Relaxed structures: Pb2HgS2I2

In Pb2HgS2I2, every I atom was replaced by Cl or Br. Each began in the structure of Pb2HgS2I2, and the atoms and the lattice relaxed within its symmetry.

Pb2HgS2I2 (C2/m), relaxed in rev-vdW-DF2 (VASP):
{"group": "C2/m", "cell": {"a": 14.05, "b": 4.396, "c": 9.179, "beta": 126.94}, "sites": [["Hg", "2a", 0, 0, 0], ["I", "4i", 0.0702, 0.5, 0.3539], ["Pb", "4i", 0.1487, 0, 0.7315], ["S", "4i", 0.1934, 0, 0.0752]]}

Pb2HgS2I2 (C2/m), relaxed in r2SCAN+rVV10 (VASP):
{"group": "C2/m", "cell": {"a": 13.975, "b": 4.402, "c": 9.14, "beta": 126.85}, "sites": [["Hg", "2a", 0, 0, 0], ["I", "4i", 0.0704, 0.5, 0.3522], ["Pb", "4i", 0.1492, 0, 0.7348], ["S", "4i", 0.1934, 0, 0.0768]]}

Pb2HgS2I2 (C2/m), relaxed in SCAN+rVV10 (VASP):
{"group": "C2/m", "cell": {"a": 13.934, "b": 4.396, "c": 9.203, "beta": 127.02}, "sites": [["Hg", "2a", 0, 0, 0], ["I", "4i", 0.0708, 0.5, 0.3541], ["Pb", "4i", 0.1475, 0, 0.7359], ["S", "4i", 0.1929, 0, 0.0756]]}

Pb2HgS2I2 (C2/m), relaxed in LDA (SIESTA):
{"group": "C2/m", "cell": {"a": 13.999, "b": 4.345, "c": 8.574, "beta": 125.96}, "sites": [["Hg", "2a", 0, 0, 0], ["I", "4i", 0.0605, 0.5, 0.3299], ["Pb", "4i", 0.1509, 0, 0.7246], ["S", "4i", 0.1965, 0, 0.0884]]}

Pb2HgS2Cl2 (C2/m), relaxed in r2SCAN+rVV10 (VASP):
{"group": "C2/m", "cell": {"a": 14.167, "b": 4.176, "c": 8.164, "beta": 125.11}, "sites": [["Cl", "4i", 0.0348, 0.5, 0.3254], ["Hg", "2a", 0, 0, 0], ["Pb", "4i", 0.1451, 0, 0.7163], ["S", "4i", 0.1924, 0, 0.0992]]}

Pb2HgS2Cl2 (C2/m), relaxed in SCAN+rVV10 (VASP):
{"group": "C2/m", "cell": {"a": 14.082, "b": 4.173, "c": 8.255, "beta": 125.32}, "sites": [["Cl", "4i", 0.0351, 0.5, 0.3269], ["Hg", "2a", 0, 0, 0], ["Pb", "4i", 0.1445, 0, 0.7167], ["S", "4i", 0.1918, 0, 0.0945]]}

Pb2HgS2Br2 (C2/m), relaxed in r2SCAN+rVV10 (VASP):
{"group": "C2/m", "cell": {"a": 14.097, "b": 4.25, "c": 8.615, "beta": 125.94}, "sites": [["Br", "4i", 0.0511, 0.5, 0.3386], ["Hg", "2a", 0, 0, 0], ["Pb", "4i", 0.1471, 0, 0.7232], ["S", "4i", 0.192, 0, 0.086]]}

Pb2HgS2Br2 (C2/m), relaxed in SCAN+rVV10 (VASP):
{"group": "C2/m", "cell": {"a": 14.029, "b": 4.253, "c": 8.651, "beta": 126.07}, "sites": [["Br", "4i", 0.0504, 0.5, 0.3388], ["Hg", "2a", 0, 0, 0], ["Pb", "4i", 0.1468, 0, 0.7232], ["S", "4i", 0.1918, 0, 0.0842]]}

Pb2HgS2Br2 (C2/m), relaxed in LDA (SIESTA) (doubtful: it relaxed to a cell whose proportions differ from the given one's by over 8%):
{"group": "C2/m", "cell": {"a": 14.081, "b": 4.199, "c": 7.991, "beta": 123.95}, "sites": [["Br", "4i", 0.0378, 0.5, 0.7624], ["Hg", "2a", 0, 0, 0], ["Pb", "4i", 0.1485, 0, 0.5812], ["S", "4i", 0.1951, 0, 0.285]]}

Pb2HgS2Br2 (C2/m), held on the lattice of Pb2HgS2I2, relaxed in rev-vdW-DF2 (VASP):
{"group": "C2/m", "cell": {"a": 14.051, "b": 4.396, "c": 9.176, "beta": 126.93}, "sites": [["Br", "4i", 0.0473, 0.5, 0.3415], ["Hg", "2a", 0, 0, 0], ["Pb", "4i", 0.1426, 0, 0.7319], ["S", "4i", 0.193, 0, 0.0767]]}

Pb2HgS2Br2 (C2/m), held on the lattice of Pb2HgS2I2, relaxed in r2SCAN+rVV10 (VASP):
{"group": "C2/m", "cell": {"a": 13.977, "b": 4.404, "c": 9.136, "beta": 126.8}, "sites": [["Br", "4i", 0.0459, 0.5, 0.3369], ["Hg", "2a", 0, 0, 0], ["Pb", "4i", 0.1425, 0, 0.7356], ["S", "4i", 0.1932, 0, 0.079]]}

Pb2HgS2Br2 (C2/m), held on the lattice of Pb2HgS2I2, relaxed in SCAN+rVV10 (VASP):
{"group": "C2/m", "cell": {"a": 13.922, "b": 4.396, "c": 9.197, "beta": 127.02}, "sites": [["Br", "4i", 0.0473, 0.5, 0.3417], ["Hg", "2a", 0, 0, 0], ["Pb", "4i", 0.1413, 0, 0.7345], ["S", "4i", 0.1923, 0, 0.0763]]}
